Relaxed structures from a DFT study of C on Te's site in free-standing monolayer GaTe

They can include metastable forms and reference structures, such as a clean host or a free molecule. Learned potentials proposed many of the starting structures, and made any amorphous part.

A slab (CGa72Te71, charge +2), relaxed in HSE06:
144
Lattice="24.5458 0 0 -12.2729 21.2573 0 0 0 21" pbc="T T F"
Te 0.073 2.317 7.642
Te 4.181 2.377 8.015
Te 2.025 6.031 8.009
Te -10.2 19.985 8.012
Te 10.106 20.026 8.003
Te 8.273 2.377 8.13
Te 6.17 5.961 8.087
Te -8.153 16.444 8.126
Te 12.24 16.473 8.083
Te 12.356 2.371 8.211
Te 10.271 5.92 8.171
Te 12.292 9.434 8.214
Te -0.027 9.456 8.181
Te 4.086 9.479 8.161
Te 8.19 9.462 8.172
Te -6.105 12.911 8.212
Te 14.325 12.942 8.172
Te -2.046 12.956 8.222
Te 2.038 12.99 8.196
Te 6.132 12.99 8.188
Te 10.217 12.973 8.173
Te -4.052 16.486 8.153
Te 0.012 16.523 8.194
Te 4.085 16.536 8.195
Te 8.151 16.518 8.16
Te -6.07 20.034 8.166
Te -1.987 20.062 8.153
Te 2.073 20.09 8.221
Te 6.114 20.091 8.18
Te 16.491 2.376 8.315
Te 14.372 5.896 8.267
Te 18.475 5.865 8.33
Te -4.041 9.327 8.316
Te 16.396 9.402 8.267
Te 20.714 2.404 8.571
Te -1.956 5.655 8.572
Ga 2.038 3.565 9.001
Ga 12.246 21.247 9.003
Ga -8.182 21.252 9.169
Ga 6.204 3.591 9.273
Ga 4.086 7.091 9.334
Ga 14.307 17.627 9.275
Ga 10.22 17.713 9.332
Ga 8.259 0.014 9.357
Ga 10.302 3.571 9.427
Ga 8.213 7.103 9.406
Ga 2.029 10.626 9.438
Ga 6.137 10.631 9.436
Ga 10.234 10.623 9.446
Ga 12.272 14.135 9.406
Ga 16.375 14.093 9.427
Ga 4.088 14.17 9.446
Ga 8.178 14.167 9.436
Ga -6.114 17.634 9.358
Ga -2.03 17.702 9.429
Ga 6.129 17.725 9.437
Ga 12.302 0.008 9.457
Ga 14.388 3.54 9.516
Ga 0.043 7.135 9.468
Ga 12.298 7.083 9.476
Ga 16.404 7.06 9.549
Ga -6.101 10.566 9.517
Ga -2.032 10.612 9.511
Ga 14.331 10.605 9.476
Ga -4.086 14.139 9.458
Ga -0.001 14.162 9.46
Ga 2.051 17.716 9.459
Ga 4.11 21.25 9.509
Ga 8.161 21.189 9.465
Ga -1.432 3.185 9.63
Ga 18.513 3.547 9.635
Ga 20.501 6.991 9.636
Ga -0.336 0.608 11.382
Ga 1.347 3.526 11.383
C -0.514 2.656 11.462
Ga 4.029 0.031 11.73
Ga 6.028 3.586 11.74
Ga 14.224 17.783 11.738
Ga 8.2 0.026 11.82
Ga 4.014 7.018 11.788
Ga -6.154 17.68 11.819
Ga 10.248 17.811 11.786
Ga 12.265 0.01 11.909
Ga 10.21 3.568 11.879
Ga 8.167 7.091 11.859
Ga 12.255 7.091 11.93
Ga 0.007 7.164 11.917
Ga 2.028 10.629 11.894
Ga 6.117 10.609 11.89
Ga 10.215 10.634 11.901
Ga 14.303 10.638 11.93
Ga -4.106 14.17 11.91
Ga -0.007 14.172 11.914
Ga 4.088 14.171 11.898
Ga 8.187 14.196 11.889
Ga 12.259 14.181 11.859
Ga 16.331 14.174 11.879
Ga -2.056 17.717 11.882
Ga 2.04 17.716 11.914
Ga 6.126 17.725 11.893
Ga 8.119 21.206 11.914
Ga 14.311 3.545 11.972
Ga 16.347 7.093 12.006
Ga -2.042 10.633 11.966
Ga 18.402 10.631 11.973
Ga 4.087 21.248 11.964
Ga 18.384 3.598 12.078
Ga 20.392 7.077 12.079
Ga -1.91 3.463 12.535
Te 3.737 2.455 12.597
Te -10.489 20.331 12.604
Te 1.939 5.68 12.941
Te -6.21 20.115 12.919
Te 10.368 20.277 12.942
Te 8.059 2.387 13.02
Te -8.268 16.625 13.024
Te 6.07 5.885 13.051
Te 4.049 9.363 13.1
Te 8.16 9.433 13.142
Te 6.137 12.988 13.142
Te 10.227 13.013 13.141
Te -4.127 16.562 13.129
Te 8.233 16.61 13.099
Te 12.256 16.598 13.054
Te -2.089 20.089 13.128
Te 12.22 2.363 13.176
Te 10.182 5.906 13.155
Te 14.281 5.908 13.221
Te 0.015 9.471 13.229
Te 12.251 9.458 13.175
Te 16.341 9.475 13.221
Te -6.167 13.034 13.175
Te -2.06 13.014 13.185
Te 2.047 12.986 13.156
Te 14.292 13.027 13.154
Te -0.022 16.544 13.158
Te 4.094 16.531 13.155
Te 6.122 20.049 13.226
Te 2.016 20.073 13.184
Te 16.343 2.34 13.256
Te 20.437 2.285 13.293
Te -1.992 5.955 13.297
Te -4.085 9.473 13.258
Te 18.365 5.928 13.358

A slab (CGa72Te71, charge +1, net moment 1 μB), relaxed in HSE06:
144
Lattice="24.5458 0 0 -12.2729 21.2573 0 0 0 21" pbc="T T F"
Te 0.005 2.37 7.895
Te 4.099 2.372 8.088
Te 8.184 2.366 8.12
Te 12.274 2.367 8.139
Te 16.364 2.363 8.124
Te 20.452 2.364 8.102
Te 2.057 5.9 8.118
Te 6.154 5.91 8.097
Te 10.231 5.906 8.137
Te 14.313 5.905 8.137
Te 18.392 5.908 8.113
Te 8.186 9.449 8.136
Te 12.272 9.446 8.142
Te 16.359 9.45 8.136
Te -4.096 9.454 8.133
Te 0.004 9.474 8.106
Te 4.099 9.451 8.123
Te -6.138 12.991 8.133
Te -2.047 13.002 8.121
Te 2.05 13.001 8.12
Te 6.14 12.991 8.136
Te 10.224 12.983 8.139
Te 14.321 12.983 8.139
Te -8.173 16.531 8.142
Te -4.084 16.531 8.122
Te 0.001 16.536 8.126
Te 4.088 16.532 8.123
Te 8.175 16.533 8.136
Te 12.271 16.519 8.143
Te -6.112 20.072 8.086
Te -2.038 20.078 8.12
Te 2.042 20.078 8.122
Te 6.115 20.069 8.079
Te 10.223 20.089 8.146
Te -2.045 5.896 8.151
Te -10.226 20.093 8.164
Ga 4.142 0.016 9.335
Ga 20.406 -0.001 9.341
Ga -0.007 0.106 9.289
Ga -1.979 3.483 9.291
Ga 1.991 3.498 9.292
Ga 0.016 7.11 9.326
Ga 8.192 0.003 9.367
Ga 12.274 0.001 9.384
Ga 10.224 3.544 9.389
Ga 14.321 3.543 9.391
Ga 18.41 3.547 9.36
Ga 6.136 3.556 9.356
Ga 4.114 7.081 9.352
Ga 8.185 7.085 9.383
Ga 12.271 7.084 9.397
Ga 16.353 7.088 9.385
Ga 20.434 7.083 9.352
Ga -2.044 10.642 9.366
Ga 2.056 10.641 9.367
Ga 6.142 10.627 9.389
Ga 10.227 10.621 9.397
Ga 14.315 10.621 9.397
Ga 18.401 10.63 9.389
Ga 12.272 14.148 9.386
Ga -4.09 14.175 9.383
Ga 0.003 14.177 9.379
Ga 4.092 14.175 9.384
Ga 8.181 14.168 9.391
Ga 16.365 14.163 9.391
Ga -10.227 17.711 9.354
Ga -6.117 17.727 9.368
Ga -2.041 17.72 9.38
Ga 2.045 17.719 9.38
Ga 6.122 17.727 9.37
Ga 10.223 17.715 9.359
Ga 4.088 21.254 9.369
Ga 4.121 0.021 11.787
Ga 8.179 0.006 11.821
Ga 12.274 0.003 11.836
Ga 16.373 0 11.823
Ga 20.427 0.006 11.788
Ga -0.005 0.419 11.839
Ga -1.69 3.317 11.809
Ga 1.69 3.324 11.788
Ga 10.206 3.541 11.844
Ga 14.338 3.541 11.845
Ga 18.476 3.543 11.811
Ga 6.066 3.551 11.805
Ga 4.075 7.022 11.804
Ga 20.47 7.027 11.809
Ga 0.013 7.09 11.791
Ga 8.172 7.077 11.837
Ga 12.27 7.08 11.849
Ga 16.364 7.081 11.839
Ga -2.042 10.631 11.821
Ga 2.053 10.629 11.82
Ga 6.13 10.612 11.843
Ga 10.224 10.621 11.85
Ga 18.411 10.616 11.843
Ga -8.187 14.176 11.845
Ga -4.092 14.174 11.835
Ga 0.003 14.172 11.833
Ga 4.093 14.174 11.835
Ga 8.187 14.181 11.846
Ga 12.271 14.157 11.841
Ga -6.126 17.733 11.823
Ga -2.045 17.722 11.833
Ga 2.048 17.72 11.833
Ga 6.13 17.734 11.824
Ga -10.258 17.766 11.818
Ga 10.253 17.771 11.818
Ga 14.318 10.621 11.85
C 0.001 2.362 12.154
Te -1.978 5.767 12.925
Te 1.986 5.763 12.946
Te -10.297 20.208 12.93
Te 3.939 2.378 12.979
Te 20.604 2.369 12.978
Te 10.296 20.207 12.951
Te 8.121 2.365 13.069
Te 12.272 2.363 13.088
Te 16.422 2.361 13.07
Te 6.117 5.89 13.084
Te 10.217 5.901 13.097
Te 14.325 5.901 13.099
Te 18.426 5.89 13.074
Te -4.065 9.402 13.055
Te 0.003 9.433 13.052
Te 4.066 9.396 13.063
Te 8.174 9.438 13.098
Te 12.272 9.444 13.105
Te 16.37 9.44 13.099
Te -6.133 12.991 13.093
Te -2.045 12.986 13.083
Te 2.048 12.984 13.085
Te 6.135 12.989 13.091
Te 10.226 12.993 13.099
Te 14.319 12.993 13.099
Te -4.096 16.539 13.084
Te 0.001 16.536 13.085
Te 4.099 16.539 13.085
Te -8.2 16.58 13.052
Te 8.202 16.582 13.061
Te 12.271 16.553 13.051
Te -6.147 20.092 13.075
Te -2.053 20.085 13.085
Te 2.054 20.084 13.085
Te 6.149 20.089 13.087

A slab (CGa72Te71), relaxed in HSE06:
144
Lattice="24.5458 0 0 -12.2729 21.2573 0 0 0 21" pbc="T T F"
Te 0.001 2.362 7.896
Te 4.088 2.363 8.108
Te 8.179 2.364 8.13
Te 12.273 2.366 8.148
Te 16.368 2.363 8.131
Te 20.459 2.364 8.111
Te -2.045 5.9 8.11
Te 2.046 5.902 8.107
Te 6.144 5.909 8.106
Te 10.229 5.905 8.148
Te 14.318 5.905 8.148
Te 18.402 5.908 8.107
Te -4.09 9.443 8.13
Te 4.091 9.444 8.129
Te 8.183 9.448 8.148
Te 16.363 9.448 8.148
Te 0 9.463 8.088
Te -6.14 12.988 8.148
Te -2.047 12.992 8.13
Te 2.048 12.992 8.13
Te 6.141 12.989 8.148
Te 10.228 12.99 8.148
Te 14.319 12.99 8.148
Te -8.186 16.536 8.13
Te -4.091 16.531 8.13
Te 0 16.533 8.134
Te 4.091 16.531 8.131
Te 8.186 16.537 8.131
Te 12.273 16.526 8.108
Te -10.232 20.08 8.114
Te -6.123 20.069 8.089
Te -2.043 20.077 8.13
Te 2.044 20.077 8.131
Te 6.124 20.069 8.09
Te 10.232 20.079 8.115
Te 12.273 9.448 8.153
Ga 0 0.092 9.298
Ga -1.967 3.499 9.296
Ga 1.971 3.5 9.293
Ga 0 7.104 9.335
Ga -8.166 21.249 9.337
Ga 8.166 21.249 9.339
Ga 12.273 -0.002 9.387
Ga 10.22 3.54 9.394
Ga 14.327 3.54 9.395
Ga 6.125 3.551 9.362
Ga 18.422 3.551 9.364
Ga 4.093 7.072 9.361
Ga 8.175 7.082 9.389
Ga 12.273 7.084 9.402
Ga 16.371 7.081 9.39
Ga 20.454 7.071 9.362
Ga -6.13 10.623 9.394
Ga -2.039 10.625 9.371
Ga 2.039 10.625 9.371
Ga 6.131 10.623 9.394
Ga 10.227 10.629 9.402
Ga 14.32 10.629 9.402
Ga -8.184 14.18 9.395
Ga -4.09 14.172 9.387
Ga 0 14.17 9.383
Ga 4.09 14.172 9.388
Ga 8.184 14.18 9.395
Ga 12.273 14.18 9.39
Ga -6.136 17.722 9.372
Ga -2.047 17.715 9.383
Ga 2.047 17.715 9.383
Ga 6.137 17.722 9.373
Ga 10.241 17.72 9.366
Ga 14.305 17.721 9.364
Ga -4.097 21.253 9.371
Ga 4.098 21.253 9.372
Ga 4.091 0.001 11.785
Ga 8.165 -0.001 11.824
Ga 12.273 0 11.838
Ga 16.381 -0.001 11.825
Ga 20.455 0 11.787
Ga 0.001 0.417 11.805
Ga -1.683 3.333 11.8
Ga 1.683 3.333 11.796
Ga 6.058 3.548 11.81
Ga 10.202 3.538 11.847
Ga 14.344 3.538 11.848
Ga 18.487 3.548 11.811
Ga 4.057 7.015 11.809
Ga 20.489 7.015 11.81
Ga 0.001 7.085 11.783
Ga 8.164 7.075 11.842
Ga 16.382 7.075 11.843
Ga -6.12 10.609 11.847
Ga -2.036 10.614 11.824
Ga 2.037 10.614 11.824
Ga 6.12 10.609 11.847
Ga -8.19 14.196 11.848
Ga -4.091 14.171 11.838
Ga 0 14.166 11.835
Ga 4.091 14.171 11.838
Ga 8.191 14.195 11.848
Ga 12.273 14.192 11.843
Ga -6.145 17.729 11.824
Ga -2.05 17.717 11.835
Ga 2.05 17.717 11.836
Ga 6.145 17.729 11.825
Ga 10.272 17.779 11.813
Ga 14.274 17.779 11.812
Ga 12.273 7.081 11.854
Ga 10.224 10.63 11.854
Ga 14.322 10.63 11.854
C 0 2.361 12.16
Te 3.935 2.369 12.97
Te 20.609 2.368 12.971
Te -1.973 5.768 12.969
Te 1.974 5.767 12.969
Te -10.309 20.206 12.972
Te 10.309 20.206 12.973
Te 8.118 2.361 13.068
Te 12.273 2.362 13.087
Te 16.427 2.361 13.07
Te 6.11 5.889 13.087
Te 10.216 5.901 13.096
Te 14.33 5.901 13.096
Te 18.436 5.889 13.089
Te -4.059 9.393 13.069
Te 0 9.422 13.076
Te 4.059 9.393 13.068
Te 8.173 9.439 13.096
Te 12.273 9.447 13.104
Te 16.373 9.439 13.096
Te -6.136 12.99 13.087
Te -2.046 12.977 13.082
Te 2.046 12.977 13.082
Te 6.137 12.99 13.087
Te 10.23 13.002 13.097
Te 14.316 13.002 13.096
Te -4.102 16.539 13.082
Te 0 16.533 13.083
Te 4.102 16.539 13.082
Te -8.213 16.588 13.07
Te 8.213 16.588 13.07
Te 12.273 16.564 13.09
Te -6.158 20.089 13.077
Te -2.057 20.083 13.082
Te 2.056 20.083 13.082
Te 6.158 20.088 13.079

A slab (CGa72Te71), relaxed in HSE06:
144
Lattice="24.5458 0 0 -12.2729 21.2573 0 0 0 21" pbc="T T F"
Te -0.098 2.305 7.644
Te 20.351 2.357 7.895
Te 10.171 19.989 7.896
Te -2.042 6.008 7.997
Te -10.135 20.027 7.999
Te 6.076 20.041 8.022
Te 16.3 2.366 8.114
Te 18.376 5.931 8.085
Te 8.154 16.476 8.115
Te 12.279 16.492 8.087
Te 12.196 2.369 8.226
Te 14.276 5.907 8.186
Te 12.246 9.432 8.219
Te -4.094 9.475 8.164
Te 0.021 9.45 8.186
Te 16.351 9.456 8.178
Te 6.105 12.921 8.227
Te -6.137 12.99 8.186
Te -2.041 12.991 8.195
Te 2.045 12.958 8.226
Te 10.208 12.953 8.187
Te 14.319 12.975 8.178
Te -8.16 16.517 8.164
Te -4.088 16.537 8.196
Te -0.012 16.527 8.198
Te 4.066 16.501 8.158
Te -6.124 20.093 8.187
Te -2.074 20.092 8.226
Te 2.005 20.071 8.158
Te 8.044 2.375 8.323
Te 6.053 5.856 8.34
Te 10.165 5.892 8.274
Te 4.033 9.321 8.324
Te 8.14 9.4 8.275
Te 3.798 2.402 8.591
Te 1.934 5.631 8.59
Ga 22.45 3.524 9.021
Ga 12.232 21.223 9.022
Ga 8.165 21.248 9.178
Ga 18.401 3.539 9.286
Ga 20.454 7.069 9.326
Ga 6.128 17.717 9.35
Ga 10.22 17.709 9.288
Ga 14.304 17.721 9.328
Ga 4.088 21.249 9.349
Ga 14.29 3.539 9.426
Ga 16.355 7.081 9.402
Ga -2.038 10.621 9.432
Ga 14.309 10.623 9.444
Ga 18.407 10.628 9.431
Ga 8.164 14.149 9.427
Ga -4.093 14.17 9.441
Ga 12.265 14.165 9.403
Ga 16.362 14.169 9.432
Ga -6.139 17.725 9.433
Ga 2.044 17.713 9.423
Ga 10.158 3.531 9.518
Ga -0.077 7.11 9.458
Ga 12.249 7.075 9.476
Ga 2.022 10.613 9.509
Ga 6.091 10.574 9.519
Ga 10.207 10.613 9.477
Ga -0.001 14.166 9.457
Ga 4.083 14.164 9.456
Ga -2.05 17.716 9.457
Ga -8.2 21.179 9.459
Ga -4.116 21.245 9.509
Ga -0.01 21.254 9.456
Ga 6.003 3.53 9.639
Ga 4.013 6.976 9.639
Ga 8.127 7.054 9.551
Ga 1.351 3.143 9.659
Ga 0.216 0.55 11.391
Ga -1.461 3.453 11.39
C 0.444 2.618 11.484
Ga 20.532 0.044 11.625
Ga 18.594 3.536 11.733
Ga 10.314 17.879 11.735
Ga 16.429 0.009 11.801
Ga -4.024 7 11.779
Ga -10.268 17.815 11.78
Ga 6.176 17.766 11.802
Ga 12.305 -0.001 11.906
Ga 14.389 3.537 11.878
Ga -0.049 7.145 11.908
Ga 12.293 7.082 11.928
Ga 16.401 7.069 11.854
Ga -6.119 10.608 11.883
Ga -2.037 10.627 11.888
Ga 10.235 10.648 11.928
Ga 14.329 10.634 11.897
Ga -8.191 14.197 11.884
Ga -4.092 14.171 11.892
Ga 0.006 14.177 11.909
Ga 4.106 14.2 11.907
Ga 8.212 14.236 11.879
Ga 12.277 14.211 11.855
Ga -6.133 17.722 11.888
Ga -2.037 17.717 11.91
Ga 2.073 17.73 11.876
Ga -8.155 21.185 11.909
Ga 10.237 3.534 11.971
Ga 8.186 7.088 12.006
Ga 2.033 10.638 11.962
Ga 6.134 10.641 11.972
Ga -4.089 21.242 11.962
Ga 6.139 3.585 12.08
Ga 4.128 7.066 12.08
Ga 1.852 3.431 12.526
Te 20.813 2.405 12.765
Te 10.444 20.365 12.766
Te -1.968 5.676 12.938
Te -10.387 20.258 12.939
Te 16.52 2.371 13.031
Te 18.476 5.862 13.045
Te 12.269 16.612 13.046
Te 8.268 16.665 13.032
Te 6.258 20.147 12.998
Te 14.368 5.896 13.136
Te -4.058 9.363 13.084
Te 16.382 9.428 13.128
Te -6.14 12.988 13.134
Te -2.05 12.988 13.146
Te 10.244 13.037 13.137
Te 14.31 13.015 13.128
Te -4.095 16.53 13.147
Te 0.026 16.548 13.146
Te -8.238 16.604 13.085
Te 4.148 16.585 13.11
Te 2.119 20.1 13.109
Te 12.337 2.36 13.159
Te 10.258 5.904 13.215
Te -0.021 9.469 13.213
Te 8.197 9.474 13.215
Te 12.289 9.457 13.166
Te 2.059 13.021 13.176
Te 6.167 13.046 13.16
Te -6.128 20.047 13.214
Te -2.012 20.073 13.176
Te 4.081 2.276 13.277
Te 8.196 2.337 13.253
Te 1.966 5.939 13.277
Te 4.076 9.472 13.253
Te 6.168 5.922 13.356

A slab (CGa72Te71, net moment 2 μB), relaxed in HSE06:
144
Lattice="24.5458 0 0 -12.2729 21.2573 0 0 0 21" pbc="T T F"
Te 0.003 2.382 7.904
Te 4.094 2.375 8.061
Te 8.182 2.368 8.126
Te 12.274 2.367 8.138
Te 16.367 2.366 8.127
Te 20.457 2.372 8.072
Te -2.042 5.894 8.103
Te 2.047 5.898 8.093
Te 6.143 5.908 8.112
Te 10.23 5.905 8.137
Te 14.318 5.905 8.137
Te 18.405 5.906 8.117
Te -4.092 9.446 8.129
Te 4.093 9.446 8.128
Te 8.183 9.447 8.138
Te 12.274 9.446 8.144
Te 16.365 9.447 8.138
Te 0.001 9.461 8.1
Te -6.136 12.987 8.135
Te -2.046 12.995 8.123
Te 2.048 12.995 8.123
Te 6.138 12.989 8.136
Te 10.224 12.984 8.134
Te 14.322 12.983 8.135
Te -8.172 16.529 8.143
Te -4.084 16.53 8.121
Te 0.001 16.534 8.127
Te 4.086 16.531 8.121
Te 8.173 16.531 8.136
Te -10.22 20.099 8.145
Te -6.114 20.074 8.089
Te -2.039 20.078 8.121
Te 2.041 20.078 8.121
Te 6.116 20.073 8.087
Te 10.218 20.097 8.141
Te 12.272 16.525 8.159
Ga 4.135 0.036 9.333
Ga 20.411 0.029 9.336
Ga -0.002 0.107 9.302
Ga -1.99 3.502 9.336
Ga 1.999 3.508 9.331
Ga 0.005 7.086 9.336
Ga -10.218 17.735 9.348
Ga 8.188 0.003 9.367
Ga 12.274 0.001 9.381
Ga 16.361 0.001 9.368
Ga 6.113 3.541 9.357
Ga 10.223 3.542 9.387
Ga 14.325 3.541 9.388
Ga 18.434 3.538 9.359
Ga -4.077 7.068 9.358
Ga 4.08 7.067 9.357
Ga 8.177 7.08 9.382
Ga 12.274 7.08 9.393
Ga 16.37 7.08 9.384
Ga -6.13 10.622 9.388
Ga -2.039 10.628 9.368
Ga 2.041 10.627 9.368
Ga 6.132 10.623 9.387
Ga 10.225 10.622 9.394
Ga 14.322 10.621 9.394
Ga 12.273 14.147 9.385
Ga -8.178 14.162 9.389
Ga -4.087 14.172 9.381
Ga 0.001 14.171 9.377
Ga 4.088 14.173 9.381
Ga 8.18 14.167 9.389
Ga -6.117 17.731 9.367
Ga -2.042 17.719 9.377
Ga 2.045 17.719 9.377
Ga 6.12 17.73 9.368
Ga 10.215 17.734 9.351
Ga 4.115 0.04 11.788
Ga 8.176 0.005 11.82
Ga 12.274 0.002 11.833
Ga 16.372 0.003 11.821
Ga 20.431 0.034 11.789
Ga -0.002 0.45 11.82
Ga -1.684 3.332 11.801
Ga 1.687 3.334 11.788
Ga 6.046 3.536 11.81
Ga 10.206 3.539 11.841
Ga 14.341 3.538 11.841
Ga 18.497 3.534 11.813
Ga -4.04 7.014 11.812
Ga 4.042 7.012 11.81
Ga 0.004 7.068 11.794
Ga 8.166 7.073 11.835
Ga 12.274 7.077 11.846
Ga 16.38 7.074 11.836
Ga -6.12 10.609 11.841
Ga -2.037 10.618 11.821
Ga 2.039 10.618 11.821
Ga 6.121 10.609 11.841
Ga 10.222 10.622 11.846
Ga 14.324 10.621 11.847
Ga -8.184 14.176 11.841
Ga -4.087 14.172 11.833
Ga 0.001 14.168 11.83
Ga 4.089 14.172 11.833
Ga 8.185 14.18 11.841
Ga 12.273 14.156 11.837
Ga -6.125 17.737 11.82
Ga -2.045 17.72 11.83
Ga 2.047 17.72 11.83
Ga 6.127 17.736 11.82
Ga -10.249 17.787 11.819
Ga 10.244 17.785 11.819
C 0.002 2.385 12.213
Te -10.293 20.213 12.931
Te 10.292 20.211 12.938
Te 3.951 2.377 13.013
Te 20.595 2.373 13.012
Te -1.979 5.779 12.987
Te 1.984 5.777 12.99
Te -8.198 16.576 13.045
Te 12.272 16.557 13.029
Te 8.126 2.366 13.061
Te 12.273 2.363 13.083
Te 16.419 2.364 13.064
Te 6.111 5.889 13.07
Te 10.218 5.901 13.091
Te 14.329 5.901 13.092
Te 18.436 5.889 13.069
Te -4.064 9.4 13.061
Te 0.001 9.427 13.061
Te 4.065 9.399 13.059
Te 8.173 9.438 13.091
Te 12.273 9.445 13.096
Te 16.374 9.438 13.092
Te -6.132 12.989 13.087
Te -2.045 12.983 13.079
Te 2.046 12.982 13.078
Te 6.133 12.989 13.085
Te 10.226 12.994 13.096
Te 14.321 12.993 13.096
Te -4.095 16.538 13.08
Te 0 16.535 13.079
Te 4.096 16.538 13.08
Te 8.198 16.577 13.053
Te -6.147 20.092 13.07
Te -2.051 20.083 13.079
Te 2.052 20.083 13.08
Te 6.148 20.09 13.074

A slab (CGa72Te71, charge -1, net moment 1 μB), relaxed in r2SCAN+rVV10:
144
Lattice="24.3866 0 0 -12.1933 21.1194 0 0 0 21" pbc="T T F"
Te 0 2.347 7.92
Te 4.055 2.348 8.089
Te 8.123 2.349 8.132
Te 16.265 2.349 8.131
Te 20.333 2.348 8.089
Te 12.194 2.35 8.142
Te -2.028 5.857 8.089
Te 2.029 5.857 8.089
Te 6.094 5.865 8.119
Te 10.16 5.866 8.143
Te 14.227 5.866 8.143
Te 18.293 5.865 8.119
Te -4.063 9.379 8.131
Te 0 9.393 8.099
Te 4.064 9.379 8.132
Te 8.128 9.385 8.144
Te 12.194 9.386 8.148
Te 16.259 9.385 8.143
Te -6.1 12.904 8.142
Te -2.034 12.907 8.127
Te 2.034 12.907 8.128
Te 6.1 12.904 8.143
Te 10.161 12.908 8.144
Te 14.226 12.908 8.143
Te -8.134 16.431 8.132
Te -4.065 16.424 8.127
Te 0 16.426 8.131
Te 4.065 16.424 8.128
Te 8.135 16.43 8.132
Te 12.193 16.429 8.119
Te -6.091 19.943 8.098
Te -2.031 19.947 8.127
Te 2.031 19.947 8.127
Te 6.091 19.943 8.099
Te -10.167 19.954 8.09
Te 10.168 19.954 8.09
Ga 4.058 0.004 9.349
Ga 20.329 0.004 9.348
Ga 0 7.031 9.349
Ga 0 0.079 9.352
Ga -1.964 3.48 9.352
Ga 1.964 3.481 9.352
Ga 6.062 3.51 9.372
Ga 10.151 3.514 9.396
Ga 14.237 3.514 9.396
Ga 18.325 3.51 9.371
Ga -4.039 7.014 9.372
Ga 4.039 7.014 9.372
Ga 8.114 7.031 9.392
Ga 12.194 7.035 9.401
Ga 16.273 7.031 9.392
Ga -6.086 10.553 9.396
Ga -2.023 10.552 9.377
Ga 2.024 10.552 9.377
Ga 6.087 10.553 9.397
Ga 10.158 10.562 9.401
Ga 14.23 10.562 9.401
Ga -8.129 14.092 9.396
Ga -4.062 14.081 9.389
Ga 0 14.076 9.385
Ga 4.063 14.081 9.389
Ga 8.13 14.092 9.397
Ga 12.194 14.097 9.392
Ga -10.171 17.634 9.372
Ga -6.099 17.611 9.377
Ga -2.035 17.601 9.385
Ga 2.035 17.601 9.385
Ga 6.099 17.611 9.377
Ga 10.171 17.634 9.372
Ga -4.075 21.116 9.377
Ga 0 21.117 9.388
Ga 4.076 21.116 9.377
Ga 4.045 0.011 11.776
Ga 8.11 -0.001 11.803
Ga 12.194 -0.002 11.814
Ga 16.278 -0.002 11.803
Ga 20.342 0.012 11.775
Ga 0.001 0.43 11.786
Ga -1.66 3.305 11.786
Ga 1.66 3.305 11.786
Ga 5.998 3.507 11.797
Ga 10.135 3.511 11.823
Ga 14.252 3.512 11.823
Ga 18.389 3.507 11.797
Ga -4.004 6.961 11.797
Ga 0 7.016 11.776
Ga 4.004 6.961 11.798
Ga 8.105 7.026 11.818
Ga 12.194 7.033 11.827
Ga 16.283 7.026 11.818
Ga -6.076 10.54 11.823
Ga -2.021 10.543 11.803
Ga 2.022 10.543 11.804
Ga 6.076 10.54 11.823
Ga 10.155 10.563 11.827
Ga 14.232 10.563 11.827
Ga -8.135 14.107 11.823
Ga -4.063 14.08 11.814
Ga 0 14.073 11.812
Ga 4.063 14.08 11.815
Ga 8.135 14.107 11.823
Ga 12.194 14.108 11.819
Ga -6.105 17.617 11.803
Ga -2.037 17.602 11.812
Ga 2.038 17.602 11.812
Ga 6.106 17.617 11.804
Ga -10.199 17.691 11.797
Ga 10.2 17.691 11.797
C 0 2.347 12.242
Te 3.923 2.35 12.996
Te 20.464 2.35 12.996
Te -1.964 5.742 12.996
Te 1.964 5.742 12.997
Te -10.234 20.067 12.996
Te 10.235 20.067 12.996
Te 8.072 2.347 13.052
Te 12.194 2.346 13.068
Te 16.315 2.347 13.051
Te 6.067 5.849 13.064
Te 18.32 5.849 13.063
Te 10.15 5.862 13.076
Te 14.237 5.862 13.076
Te -4.036 9.336 13.052
Te 4.036 9.337 13.052
Te 0 9.362 13.056
Te 8.12 9.378 13.076
Te 12.194 9.386 13.08
Te 16.267 9.378 13.076
Te -6.096 12.906 13.068
Te -2.033 12.896 13.065
Te 2.033 12.896 13.065
Te 6.097 12.906 13.069
Te 10.164 12.918 13.076
Te 14.224 12.918 13.076
Te -4.074 16.431 13.065
Te 0 16.426 13.065
Te 4.074 16.431 13.065
Te -8.157 16.476 13.052
Te 8.158 16.476 13.052
Te 12.194 16.46 13.064
Te -6.117 19.958 13.057
Te -2.041 19.952 13.064
Te 2.041 19.952 13.065
Te 6.118 19.958 13.056
